Relaxed structures from a DFT study of interstitial As in HfZrO4 (P21)

They can include metastable forms and reference structures, such as a clean host or a free molecule. Learned potentials proposed many of the starting structures, and made any amorphous part.

A periodic cell (AsHf16O64Zr16, charge +2, atomic moments summing to 0.7 μB), relaxed in r2SCAN:
97
Lattice="-0.0046 0 10.5321 10.0993 0 5.2652 -0.0023 10.1551 5.266" pbc="T T T"
O 2.274 0.958 2.095
Zr 1.161 2.699 2.568
Zr 3.953 0.037 2.883
O 2.898 3.319 3.411
O 0.133 6.283 3.829
O 0.224 1.281 3.945
O 5.278 1.3 3.922
O 0.184 3.823 4.097
O 2.815 5.891 4.53
O 7.958 0.712 4.602
O 2.899 0.733 4.705
Hf 3.889 2.576 5.115
Hf 1.166 5.116 5.428
O 2.143 8.286 5.916
O 2.203 3.289 5.992
O 7.282 3.281 5.968
O 4.899 1.326 6.487
O 4.817 6.368 6.458
As 0.987 10.145 6.49
O 9.812 1.316 6.715
O 4.87 3.834 6.654
O 7.147 0.651 7.233
O 2.133 5.768 7.197
O 7.169 5.78 7.19
O 2.168 0.626 7.432
Zr 1.165 2.63 7.711
Zr 6.27 2.612 7.729
Zr 6.178 7.621 7.73
Zr 1.152 7.593 7.76
Zr 4.173 0.097 8.004
Zr 3.852 5.081 8.063
Zr 8.861 5.051 8.053
Zr 8.815 0.023 8.238
O 2.9 3.225 8.634
O 7.984 3.196 8.626
O 7.844 8.337 8.617
O 2.853 8.387 8.606
O 0.169 1.256 9.048
O 0.143 6.336 9.115
O 5.191 6.367 9.129
O 5.406 1.343 9.173
O 0.204 3.785 9.311
O 5.251 3.851 9.322
O 5.225 8.908 9.331
O 0.152 8.881 9.373
O 2.821 5.834 9.809
O 7.859 5.792 9.814
O 3.202 0.727 9.925
O 7.921 0.721 9.947
Hf 3.845 7.622 10.345
Hf 8.855 7.563 10.346
Hf 8.946 2.545 10.422
Hf 3.907 2.6 10.412
Hf 6.173 0.029 10.743
Hf 1.169 5.042 10.665
Hf 6.19 5.1 10.707
Hf 1.167 10.125 10.704
Hf 6.271 10.146 10.697
O 2.162 8.304 11.229
O 7.176 8.298 11.204
O 2.197 3.289 11.25
O 7.245 3.3 11.253
O 9.889 6.333 11.711
O 4.809 6.37 11.741
O 4.879 1.33 11.809
O 9.959 1.264 11.754
O 4.86 3.848 11.939
O 9.897 3.822 11.926
O 4.861 8.897 11.912
O 9.659 8.791 11.983
O 2.128 5.723 12.436
O 7.165 0.735 12.485
O 7.183 5.79 12.459
Zr 1.106 7.466 12.895
Zr 6.225 2.599 13.009
Zr 6.226 7.611 12.986
Zr 3.873 5.111 13.345
Zr 8.884 5.084 13.326
O 7.963 3.228 13.899
O 7.874 8.322 13.934
O 2.795 8.454 13.862
O 5.207 6.382 14.408
O 0.067 8.738 14.488
O 5.256 3.843 14.585
O 5.23 8.922 14.571
Hf 1.612 9.96 14.6
O 7.873 5.811 15.091
Hf 8.929 2.517 15.62
Hf 3.865 7.63 15.642
Hf 8.87 7.61 15.636
Hf 6.206 5.098 15.963
O 7.214 8.379 16.53
O 9.872 6.315 16.964
O 9.904 3.816 17.183
O 4.822 8.921 17.201
O 9.885 8.862 17.192
Zr 8.804 10.119 18.545

A periodic cell (AsHf16O64Zr16, charge +1), relaxed in r2SCAN:
97
Lattice="-0.0046 0 10.5321 10.0993 0 5.2652 -0.0023 10.1551 5.266" pbc="T T T"
O 1.786 0.699 2.02
Zr 1.174 2.608 2.541
O 2.893 3.338 3.364
O 0.105 1.333 3.908
O 0.233 6.375 3.866
As 3.913 0.022 4.048
O 5.289 1.355 4.101
O 0.201 3.852 4.086
O 2.876 5.799 4.544
O 7.924 0.708 4.566
O 2.609 1.15 4.717
Hf 3.901 2.738 5.189
Hf 1.175 5.125 5.446
Hf 1.075 0.043 5.508
O 2.291 8.463 5.936
O 7.221 3.263 5.973
O 2.222 3.417 6.07
O 4.887 6.295 6.433
O 4.779 1.304 6.543
O 9.728 1.338 6.473
O 4.896 3.833 6.7
O 7.169 0.699 7.245
O 7.257 5.77 7.169
O 2.17 5.865 7.163
O 2.098 0.698 7.321
Zr 1.165 2.591 7.746
Zr 6.305 7.589 7.727
Zr 6.222 2.547 7.778
Zr 1.172 7.634 7.75
Zr 8.942 0.045 8.059
Zr 3.851 5.117 8.055
Zr 8.955 5.119 8.065
O 2.968 8.248 8.461
O 8.073 8.253 8.543
O 2.876 3.245 8.65
O 7.936 3.293 8.622
O 0.144 1.322 9.142
O 5.177 1.271 9.138
O 5.233 6.303 9.087
O 0.204 6.37 9.117
O 0.186 3.84 9.325
O 5.252 3.814 9.328
O 5.622 8.711 9.329
O 0.236 8.936 9.325
O 7.903 0.794 9.815
O 2.855 5.839 9.825
O 7.916 5.833 9.832
O 2.854 0.67 10.096
Hf 8.945 7.621 10.337
Hf 3.951 7.662 10.326
Hf 3.891 2.608 10.357
Hf 8.915 2.598 10.362
Hf 0.916 0.1 10.64
Hf 1.195 5.087 10.7
Hf 6.237 5.088 10.68
Hf 6.26 10.147 10.787
O 7.216 3.27 11.249
O 2.233 8.424 11.205
O 2.198 3.272 11.267
O 7.344 8.37 11.286
O 4.882 1.266 11.669
O 4.889 6.368 11.691
O 9.914 6.385 11.738
O 9.856 1.312 11.772
O 4.853 3.799 11.92
O 9.9 3.844 11.924
O 9.943 8.921 11.895
O 4.932 8.879 11.97
O 2.173 5.817 12.431
O 7.219 5.775 12.441
O 7.164 0.705 12.467
Zr 6.216 2.535 13
Zr 1.215 7.648 12.967
Zr 6.303 7.63 12.989
Zr 8.863 0.001 13.322
Zr 3.875 5.099 13.277
Zr 8.918 5.107 13.321
Zr 3.878 10.146 13.31
O 2.936 8.287 13.849
O 7.909 3.26 13.864
O 7.993 8.351 13.886
O 5.267 6.345 14.352
O 5.295 8.888 14.547
O 5.258 3.86 14.579
O 0.216 8.913 14.569
O 7.923 5.839 15.088
Hf 3.962 7.5 15.512
Hf 8.881 2.598 15.618
Hf 8.978 7.632 15.619
Hf 6.315 10.136 15.913
Hf 6.274 5.072 15.965
O 7.362 8.411 16.499
O 9.941 6.377 16.987
O 5.007 8.737 17.025
O 9.921 3.847 17.21
O 9.941 8.917 17.191
Zr 3.461 9.943 17.381

A periodic cell (AsHf16O64Zr16, charge +1), relaxed in r2SCAN:
97
Lattice="-0.0046 0 10.5321 10.0993 0 5.2652 -0.0023 10.1551 5.266" pbc="T T T"
O 2.183 0.765 1.874
Zr 1.182 2.578 2.469
Zr 3.869 0.041 2.751
O 2.906 3.218 3.332
O 0.233 1.29 3.841
O 5.223 1.262 3.828
O 0.145 6.388 3.925
O 0.238 3.847 4.058
O 2.87 0.704 4.539
O 2.821 5.886 4.65
Hf 3.867 2.501 5.135
Hf 1.188 0.006 5.422
Hf 6.265 0.007 5.399
Hf 1.152 5.111 5.462
O 7.28 3.291 5.944
O 2.207 3.317 5.955
O 2.211 8.395 5.98
O 4.897 1.247 6.419
O 9.921 1.303 6.453
O 4.846 6.356 6.462
O 4.883 3.794 6.701
O 7.262 0.697 7.127
O 2.186 0.764 7.141
O 7.158 5.746 7.238
O 2.162 5.791 7.266
Zr 6.317 2.531 7.677
Zr 1.172 2.568 7.705
Zr 6.222 7.611 7.745
Zr 1.198 7.656 7.729
Zr 8.944 0.035 8.042
Zr 3.902 5.038 8.003
Zr 8.901 5.109 8.104
O 2.93 3.222 8.537
O 8.049 3.209 8.566
O 2.903 8.341 8.608
O 7.95 8.324 8.595
O 5.249 1.169 9.009
O 0.199 1.293 9.117
O 5.136 6.318 9.111
O 5.476 3.664 9.236
O 0.144 6.405 9.159
O 0.19 3.847 9.319
O 0.207 8.916 9.302
O 5.278 8.897 9.292
O 2.848 0.653 9.742
O 7.928 0.728 9.804
O 7.896 5.835 9.832
O 2.678 5.873 9.964
Hf 3.948 2.337 10.102
Hf 8.981 2.539 10.335
Hf 3.91 7.723 10.34
Hf 8.932 7.639 10.368
Hf 1.163 0.013 10.698
Hf 6.309 4.972 10.696
Hf 0.85 5.185 10.734
O 2.183 3.246 11.123
As 3.554 4.662 11.13
O 7.346 3.243 11.216
O 7.261 8.391 11.213
O 2.235 8.409 11.264
O 4.865 6.371 11.642
O 4.894 1.335 11.658
O 9.929 1.29 11.723
O 9.921 6.387 11.763
O 9.928 3.84 11.926
O 4.891 8.87 11.882
O 9.928 8.916 11.916
O 5.267 3.96 12.28
O 7.233 0.655 12.41
O 7.267 5.864 12.405
O 1.874 5.784 12.579
Zr 1.16 7.625 13.024
Zr 6.253 7.61 12.974
Zr 6.333 2.475 13.067
Zr 3.848 10.076 13.233
Zr 8.941 0.001 13.304
Zr 8.907 5.126 13.309
Zr 3.849 5.07 13.551
O 7.97 3.303 13.877
O 2.905 8.275 13.859
O 7.93 8.359 13.854
O 5.276 6.359 14.424
O 0.185 8.918 14.593
O 5.247 8.872 14.569
O 5.191 3.799 14.758
O 7.88 0.807 15.022
O 7.908 5.833 15.092
Hf 8.937 2.546 15.604
Hf 3.896 7.659 15.645
Hf 8.88 7.695 15.599
Hf 6.246 10.14 15.931
Hf 6.238 5.095 15.979
O 7.204 8.331 16.489
O 9.714 6.423 17.043
O 9.889 3.836 17.177
O 4.863 8.912 17.185
O 9.915 8.913 17.161

A periodic cell (AsHf16O64Zr16, atomic moments summing to 0.8 μB), relaxed in r2SCAN:
97
Lattice="-0.0046 0 10.5321 10.0993 0 5.2652 -0.0023 10.1551 5.266" pbc="T T T"
Zr 0.69 2.879 2.489
O 2.705 3.366 3.359
O 5.333 1.218 3.906
O 0.178 1.386 3.88
O 0.182 6.438 3.886
O 0.077 3.993 4.14
O 2.88 5.769 4.547
O 2.895 0.673 4.629
O 7.96 0.702 4.586
Hf 3.862 2.515 5.118
Hf 1.167 0.061 5.438
Hf 6.256 0.021 5.462
Hf 1.185 5.179 5.473
O 2.059 8.062 5.772
O 7.157 3.214 5.886
O 2.18 3.286 5.946
O 4.838 6.319 6.445
O 4.847 1.277 6.463
O 9.927 1.366 6.492
O 4.837 3.802 6.652
O 2.133 0.724 7.217
O 7.215 0.717 7.195
O 7.135 5.73 7.164
O 2.127 5.768 7.234
O 2.124 9.978 7.235
Zr 1.171 2.607 7.728
Zr 6.23 2.566 7.722
Zr 6.263 7.566 7.718
Zr 1.237 7.744 7.675
Zr 3.859 0.008 8.044
Zr 8.943 0.067 8.062
Zr 3.862 5.097 8.068
Zr 8.84 5.252 8.094
Zr 4.02 9.897 8.164
O 8.024 3.236 8.531
O 2.907 3.235 8.591
O 3.026 8.084 8.627
O 7.98 8.277 8.571
O 0.183 1.332 9.135
O 5.201 1.27 9.052
O 5.249 6.317 9.143
O 0.187 6.446 9.114
O 5.277 3.802 9.316
O 0.169 3.881 9.265
O 0.218 8.976 9.293
O 5.328 8.812 9.39
O 7.922 0.791 9.826
O 7.858 5.858 9.834
O 2.837 0.719 9.895
O 2.888 5.769 9.871
Hf 3.854 2.537 10.332
Hf 8.897 2.605 10.409
Hf 3.871 7.564 10.42
Hf 8.928 7.671 10.372
Hf 6.193 5.08 10.709
Hf 1.133 5.177 10.652
O 7.23 3.317 11.223
O 2.065 3.447 11.152
O 7.24 8.349 11.245
O 2.184 8.373 11.204
O 5.082 1.263 11.565
O 9.897 1.339 11.742
O 4.845 6.333 11.762
O 9.876 6.41 11.758
O 4.806 3.785 11.926
O 9.905 3.867 11.929
O 4.874 8.893 11.944
O 9.838 8.945 11.871
O 7.246 0.673 12.457
O 2.101 5.842 12.452
O 7.191 5.801 12.45
As 2.763 1.745 12.735
Zr 6.197 2.49 12.968
Zr 6.248 7.641 13.005
Zr 1.168 7.685 12.986
Zr 8.935 0.042 13.316
Zr 3.824 5.116 13.303
Zr 8.922 5.147 13.316
O 7.905 3.257 13.837
O 2.916 8.313 13.831
O 7.933 8.401 13.887
O 5.225 6.335 14.381
O 5.148 3.778 14.554
O 0.193 8.949 14.56
O 5.244 8.88 14.579
O 7.886 5.842 15.09
Hf 8.883 2.588 15.549
Hf 3.871 7.579 15.594
Hf 8.949 7.668 15.598
Hf 6.186 5.044 15.913
Hf 1.122 10.136 15.944
Hf 6.286 10.114 15.9
O 7.265 8.32 16.5
O 9.661 4.013 17.027
O 9.861 6.46 17.03
O 4.887 8.823 17.169
O 9.918 8.962 17.16

A periodic cell (AsHf16O64Zr16, atomic moments summing to 0.8 μB), relaxed in r2SCAN:
97
Lattice="-0.0046 0 10.5321 10.0993 0 5.2652 -0.0023 10.1551 5.266" pbc="T T T"
O 2.131 0.722 1.911
Zr 1.179 2.543 2.456
Zr 3.84 0.07 2.766
O 2.869 3.292 3.325
O 0.237 6.248 3.766
O 0.197 1.269 3.87
O 5.141 1.41 3.865
O 0.218 3.775 4.039
O 2.861 0.764 4.581
O 7.673 0.941 4.599
O 2.88 5.799 4.572
Hf 3.817 2.676 5.063
Hf 1.166 0.019 5.425
Hf 1.196 5.034 5.415
Hf 5.828 0.26 5.468
O 2.141 3.246 5.978
O 7.263 3.382 5.984
O 2.245 8.354 5.955
O 9.851 1.281 6.453
O 4.862 6.419 6.478
O 4.61 1.429 6.574
O 4.84 3.903 6.62
O 2.079 0.652 7.242
O 2.176 5.765 7.167
O 7.189 5.814 7.188
O 6.959 0.871 7.31
Zr 6.221 7.675 7.705
Zr 1.168 2.511 7.76
Zr 6.193 2.656 7.783
Zr 1.239 7.592 7.769
Zr 8.904 5.016 7.962
Zr 8.856 0.033 8.126
Zr 3.834 0.051 8.139
Zr 3.889 5.133 8.066
O 8.013 8.188 8.481
O 7.994 3.166 8.555
O 2.896 3.274 8.601
O 2.922 8.367 8.599
O 0.185 6.349 9.107
O 5.258 6.429 9.142
O 0.073 1.229 9.151
O 5.186 1.355 9.203
O 0.216 3.818 9.312
O 5.25 3.916 9.346
O 5.254 8.999 9.331
O 0.167 8.896 9.37
O 2.801 0.759 9.843
O 8.022 5.535 9.764
O 2.851 5.887 9.797
O 7.893 0.744 9.867
Hf 8.996 7.343 10.187
Hf 3.911 7.666 10.349
Hf 3.89 2.611 10.375
Hf 8.929 2.559 10.357
Hf 6.198 0.056 10.717
Hf 1.209 5.1 10.676
Hf 6.275 5.199 10.744
As 8.191 9.632 10.896
O 7.18 7.443 11.143
O 7.219 3.242 11.199
O 2.188 3.291 11.22
O 2.224 8.378 11.206
O 9.878 1.261 11.733
O 9.927 6.293 11.698
O 4.837 1.332 11.767
O 4.778 6.395 11.768
O 9.905 3.779 11.933
O 4.849 3.862 11.902
O 4.918 8.961 11.908
O 10.069 8.855 12.059
O 2.165 5.768 12.421
O 7.189 0.69 12.514
O 7.074 5.503 12.633
Zr 1.233 7.623 12.948
Zr 6.249 2.636 12.975
Zr 6.232 7.592 12.983
Zr 3.883 5.139 13.313
Zr 8.921 5.067 13.319
O 2.976 8.285 13.825
O 7.929 8.322 13.816
O 7.98 3.223 13.883
O 5.251 6.408 14.409
O 0.374 8.782 14.496
O 5.248 3.884 14.568
O 5.243 8.964 14.598
O 7.929 5.821 15.109
Hf 8.932 2.642 15.638
Hf 8.921 7.619 15.62
Hf 3.899 7.654 15.616
Hf 6.219 5.14 15.958
Hf 1.142 10.094 15.961
O 7.232 8.38 16.453
O 9.925 6.353 16.95
O 9.94 3.802 17.152
O 9.914 8.883 17.175
O 4.857 8.951 17.191
Zr 8.925 10.086 18.549

A periodic cell (AsHf16O64Zr16, charge -1), relaxed in r2SCAN:
97
Lattice="-0.0046 0 10.5321 10.0993 0 5.2652 -0.0023 10.1551 5.266" pbc="T T T"
O 2.106 0.628 1.981
Zr 1.205 2.448 2.588
Zr 3.898 0.106 2.777
O 2.925 3.258 3.339
O 0.174 6.359 3.813
O 0.15 1.256 3.912
O 5.272 1.368 3.908
O 0.164 3.806 4.103
O 7.971 0.7 4.559
O 2.84 0.858 4.556
O 2.877 5.833 4.609
Hf 3.883 2.592 5.102
Hf 1.198 0.025 5.435
Hf 1.175 5.075 5.399
Hf 6.301 0.123 5.473
O 2.176 3.276 5.944
O 2.184 8.34 5.947
O 7.217 3.267 5.964
O 9.892 1.233 6.488
O 4.851 1.336 6.486
O 4.825 6.414 6.492
O 4.854 3.856 6.646
O 2.093 0.718 7.214
O 7.253 0.781 7.197
O 2.137 5.705 7.205
O 7.119 5.761 7.237
Zr 1.177 2.543 7.733
Zr 1.214 7.582 7.705
Zr 6.244 7.673 7.701
Zr 6.22 2.586 7.755
Zr 3.881 5.052 8.034
Zr 3.817 0.094 8.082
Zr 8.859 5.101 8.103
O 3.046 2.909 8.431
O 8.002 8.291 8.555
O 3.044 8.551 8.56
O 7.909 3.256 8.659
O 0.196 1.275 9.14
O 5.249 1.302 9.152
O 5.16 6.432 9.181
O 5.462 9.056 9.242
O 5.288 3.855 9.296
O 0.227 8.887 9.342
O 0.13 3.822 9.375
O 2.81 4.851 9.807
O 7.859 5.849 9.838
O 2.883 0.666 9.889
O 7.892 0.778 9.85
As 2.195 6.669 9.96
Hf 3.843 2.593 10.315
Hf 8.941 7.644 10.349
Hf 8.892 2.556 10.392
Hf 4.213 7.945 10.417
Hf 6.219 0.03 10.692
Hf 6.161 5.155 10.702
Hf 1.076 4.739 10.951
O 7.233 8.373 11.216
O 2.095 2.966 11.302
O 7.256 3.377 11.276
O 2.4 8.625 11.276
O 9.935 6.333 11.593
O 4.862 1.354 11.708
O 9.884 1.263 11.751
O 4.818 6.465 11.761
O 9.91 3.798 11.941
O 4.823 3.885 11.899
O 9.865 8.88 11.918
O 4.989 9.046 12.011
O 7.205 0.729 12.465
O 7.14 5.843 12.451
O 2.071 5.586 12.62
Zr 6.205 2.585 12.98
Zr 1.213 7.562 12.951
Zr 6.242 7.69 13.056
Zr 8.811 5.036 13.245
Zr 8.937 10.153 13.345
Zr 3.886 5.133 13.364
O 2.897 8.287 13.836
O 7.905 3.191 13.9
O 7.88 8.433 13.922
O 9.847 6.487 14.065
O 5.227 6.414 14.427
O 5.238 3.882 14.575
O 0.224 8.892 14.571
O 5.215 8.94 14.603
O 7.808 5.8 15.105
Hf 8.89 2.499 15.648
Hf 8.931 7.554 15.59
Hf 3.872 7.673 15.632
Hf 6.183 5.121 15.98
Hf 1.154 10.152 15.987
O 7.256 8.357 16.491
O 9.765 6.234 17.011
O 9.98 8.825 17.17
O 4.885 8.953 17.168
O 9.826 3.673 17.335
Zr 8.946 10.137 18.563

A periodic cell (AsHf16O64Zr16, charge -1), relaxed in r2SCAN:
97
Lattice="-0.0046 0 10.5321 10.0993 0 5.2652 -0.0023 10.1551 5.266" pbc="T T T"
O 2.028 0.383 2.146
Zr 1.202 2.482 2.449
O 2.902 3.244 3.242
O 5.256 1.287 3.847
O 0.21 1.321 3.884
O 0.155 6.422 3.926
O 0.213 3.881 4.072
O 2.9 0.766 4.585
O 2.865 5.819 4.581
Hf 3.897 2.567 5.068
Hf 6.277 0.05 5.422
Hf 1.196 0.06 5.431
Hf 1.183 5.127 5.445
O 2.198 3.293 5.906
O 7.299 3.302 5.944
O 2.199 8.294 5.945
O 4.888 1.316 6.422
O 9.791 1.286 6.524
O 4.855 6.35 6.467
O 4.882 3.828 6.628
O 2.14 0.734 7.197
O 7.208 0.684 7.189
O 7.164 5.75 7.223
O 2.172 5.738 7.251
Zr 1.178 2.59 7.704
Zr 6.289 2.552 7.691
Zr 6.242 7.601 7.749
Zr 1.24 7.696 7.728
Zr 8.943 0.04 8.059
Zr 3.915 4.996 8.056
Zr 8.904 5.121 8.133
Zr 3.895 10.15 8.064
O 2.99 3.065 8.46
O 8.055 3.209 8.552
O 2.972 8.316 8.621
O 7.968 8.352 8.599
O 5.254 1.204 9.063
O 0.202 1.338 9.129
O 5.158 6.357 9.133
O 0.106 6.463 9.128
O 5.476 3.717 9.2
O 0.244 3.899 9.327
O 0.237 8.946 9.326
O 5.299 8.921 9.317
O 2.979 0.407 9.773
O 7.926 0.739 9.838
O 7.857 5.847 9.827
O 2.587 6.107 9.854
Hf 3.846 2.272 10.223
Hf 8.955 2.585 10.351
Hf 3.929 7.742 10.384
Hf 8.957 7.675 10.382
Hf 6.157 5.04 10.697
Hf 0.86 5.295 10.72
Hf 1.231 0.116 10.772
As 3.365 4.707 10.839
O 1.995 2.203 11.097
O 7.307 3.288 11.227
O 7.285 8.411 11.228
O 2.257 8.482 11.266
O 4.853 1.217 11.711
O 9.918 1.332 11.739
O 9.926 6.399 11.756
O 4.982 6.524 11.771
O 9.929 3.865 11.923
O 9.938 8.919 11.923
O 4.924 8.95 11.888
O 5.014 3.733 12.031
O 7.229 0.691 12.438
O 7.225 5.801 12.448
O 1.931 5.922 12.564
Zr 6.313 2.522 13.028
Zr 1.169 7.713 13.049
Zr 6.255 7.659 13.003
Zr 3.864 10.119 13.232
Zr 8.95 0.044 13.336
Zr 3.838 5.134 13.326
Zr 8.904 5.145 13.294
O 2.975 8.229 13.808
O 7.996 3.287 13.872
O 7.98 8.358 13.865
O 5.272 6.358 14.409
O 5.248 3.829 14.607
O 5.291 8.871 14.569
O 0.213 8.98 14.618
O 7.914 0.814 15.065
O 7.924 5.84 15.115
Hf 8.986 2.582 15.622
Hf 3.899 7.631 15.618
Hf 8.898 7.73 15.606
Hf 6.227 5.106 15.949
Hf 6.237 10.139 15.949
O 7.219 8.346 16.499
O 9.714 6.474 17.082
O 10.013 3.86 17.175
O 4.877 8.866 17.198
O 9.917 8.965 17.166

A periodic cell (AsHf16O64Zr16, charge -2, atomic moments summing to 0.8 μB), relaxed in r2SCAN:
97
Lattice="-0.0046 0 10.5321 10.0993 0 5.2652 -0.0023 10.1551 5.266" pbc="T T T"
O 2.12 0.629 1.925
Zr 1.167 2.477 2.49
O 2.909 3.189 3.298
O 5.286 1.297 3.823
O 0.208 6.364 3.811
O 0.177 3.919 4.044
O 0.594 1.546 4.17
O 2.873 5.768 4.512
O 2.953 0.59 4.583
O 7.969 0.651 4.629
Hf 3.9 2.521 5.056
Hf 6.136 0.065 5.331
Hf 1.079 0.005 5.399
Hf 1.229 5.028 5.433
O 2.248 8.303 5.902
O 7.26 3.228 5.972
O 2.28 3.266 5.966
O 4.779 1.272 6.439
O 4.841 6.286 6.443
O 9.879 1.176 6.517
O 0.009 3.776 6.706
O 4.902 3.778 6.697
O 7.05 0.774 7.096
O 2.108 0.657 7.159
O 7.176 5.67 7.207
O 2.208 5.75 7.166
Zr 1.211 7.537 7.721
Zr 6.272 7.577 7.696
Zr 1.212 2.501 7.785
Zr 6.237 2.566 7.774
Zr 3.903 5.06 8.05
Zr 8.935 5.074 8.031
Zr 3.849 10.133 8.087
O 2.948 8.225 8.545
O 2.935 3.223 8.613
O 8.007 8.211 8.573
O 7.947 3.27 8.67
O 5.156 1.236 9.06
O 0.175 6.28 9.073
O 5.235 6.334 9.11
O 0.238 1.237 9.229
O 0.333 8.824 9.174
O 0.183 3.756 9.327
O 5.276 8.854 9.304
O 5.287 3.807 9.356
As 8.355 0.207 9.826
O 2.862 0.701 9.79
O 2.845 5.779 9.81
O 7.878 5.873 9.765
Hf 3.91 2.516 10.346
Hf 8.995 7.539 10.263
Hf 3.856 7.599 10.309
Hf 8.977 2.636 10.428
Hf 1.16 5.03 10.656
Hf 6.248 5.129 10.709
O 6.986 1.811 10.785
O 2.236 3.242 11.208
O 2.198 8.304 11.179
O 7.413 8.556 11.3
O 7.673 3.863 11.549
O 9.899 6.241 11.672
O 4.816 6.335 11.711
O 10.042 8.711 11.729
O 4.694 1.199 11.779
O 4.882 8.89 11.849
O 9.823 1.308 11.949
O 4.992 3.752 11.89
O 2.152 5.716 12.429
O 7.165 5.977 12.407
O 7.038 0.257 12.663
Zr 6.403 2.358 12.727
Zr 8.628 9.79 12.69
Zr 1.213 7.588 12.928
Zr 6.139 7.612 12.993
Zr 8.783 4.96 13.185
Zr 3.886 4.994 13.299
Zr 3.838 10.145 13.257
O 7.985 8.039 13.731
O 2.917 8.273 13.806
O 7.969 3.023 13.871
O 5.23 6.317 14.354
O 0.242 8.877 14.505
O 5.203 3.831 14.629
O 5.208 8.859 14.557
O 7.921 5.628 15.024
Hf 8.936 7.591 15.528
Hf 8.942 2.502 15.644
Hf 3.878 7.543 15.598
Hf 1.227 10.118 15.941
Hf 6.239 5.037 15.95
Hf 6.05 10.048 16.035
O 7.122 8.01 16.407
O 9.888 6.302 16.937
O 9.918 3.747 17.192
O 4.812 8.796 17.188
O 9.929 8.829 17.157
Zr 8.941 10.108 18.628

A periodic cell (AsHf16O64Zr16, charge -3), relaxed in r2SCAN:
97
Lattice="-0.0046 0 10.5321 10.0993 0 5.2652 -0.0023 10.1551 5.266" pbc="T T T"
O 2.2 0.68 1.974
Zr 1.207 2.533 2.515
Zr 3.884 0.051 2.918
O 2.958 3.227 3.378
O 0.228 6.425 3.867
O 5.279 1.335 3.979
O 0.238 3.989 4.079
O 0.602 1.586 4.173
O 7.922 0.615 4.533
O 2.878 5.798 4.596
O 2.966 0.672 4.683
Hf 3.894 2.574 5.16
Hf 1.103 0.071 5.452
Hf 1.212 5.127 5.512
O 2.23 3.329 6.032
O 7.285 3.572 6.012
O 2.2 8.365 5.969
O 10.021 1.242 6.523
O 4.821 6.385 6.525
O 4.888 1.347 6.574
O 7.572 1.379 6.729
O 4.889 3.859 6.718
O 2.191 0.703 7.241
O 2.193 5.824 7.24
O 7.162 5.811 7.293
Zr 6.298 2.659 7.761
Zr 1.185 7.676 7.768
Zr 6.251 7.657 7.781
Zr 1.188 2.569 7.851
Zr 3.978 0.02 8.077
Zr 3.888 5.115 8.115
Zr 8.939 5.159 8.054
O 2.972 8.288 8.592
O 8.025 8.288 8.552
O 2.944 3.259 8.65
O 7.964 3.37 8.715
O 0.199 1.307 9.241
O 5.277 1.337 9.238
O 0.233 6.365 9.186
O 5.244 6.371 9.173
O 0.395 8.896 9.223
O 0.193 3.83 9.403
O 5.274 3.858 9.384
O 5.308 8.919 9.353
As 8.267 0.392 9.915
O 2.912 0.766 9.858
O 2.861 5.768 9.881
O 7.95 5.843 9.874
Hf 9.022 7.629 10.293
Hf 3.904 2.592 10.403
Hf 9.082 2.735 10.426
Hf 3.838 7.617 10.351
Hf 1.23 0.04 10.704
Hf 1.141 5.091 10.739
Hf 6.283 5.093 10.747
Hf 6.176 10.148 10.808
O 2.12 8.28 11.187
O 7.353 8.378 11.175
O 2.232 3.301 11.27
O 7.311 3.295 11.309
O 4.886 6.364 11.751
O 9.923 6.374 11.766
O 4.632 8.843 11.8
O 9.974 8.85 11.782
O 4.776 1.33 11.856
O 9.93 1.4 11.945
O 4.908 3.832 11.969
O 9.981 3.892 12.02
O 7.185 5.727 12.496
O 2.159 5.773 12.498
O 7.096 0.66 12.554
Zr 8.527 9.892 12.824
O 6.451 9.736 12.895
Zr 1.21 7.679 12.969
Zr 6.178 7.666 12.994
Zr 6.269 2.564 13.057
Zr 8.933 0.062 13.34
Zr 3.882 5.086 13.348
Zr 8.911 5.157 13.432
O 8.121 7.927 13.694
O 2.893 8.317 13.877
O 7.962 3.202 13.966
O 5.225 6.391 14.408
O 0.251 8.959 14.535
O 5.258 3.87 14.657
O 5.113 8.871 14.715
O 7.936 5.831 15.163
Hf 8.929 7.766 15.582
Hf 3.826 7.597 15.675
Hf 8.8 2.447 15.801
Hf 6.231 5.206 16.004
Hf 5.993 10.132 16.081
O 7.113 8.18 16.48
O 9.872 6.395 17.004
O 9.932 8.934 17.201
O 9.921 3.805 17.269
O 4.807 8.9 17.285
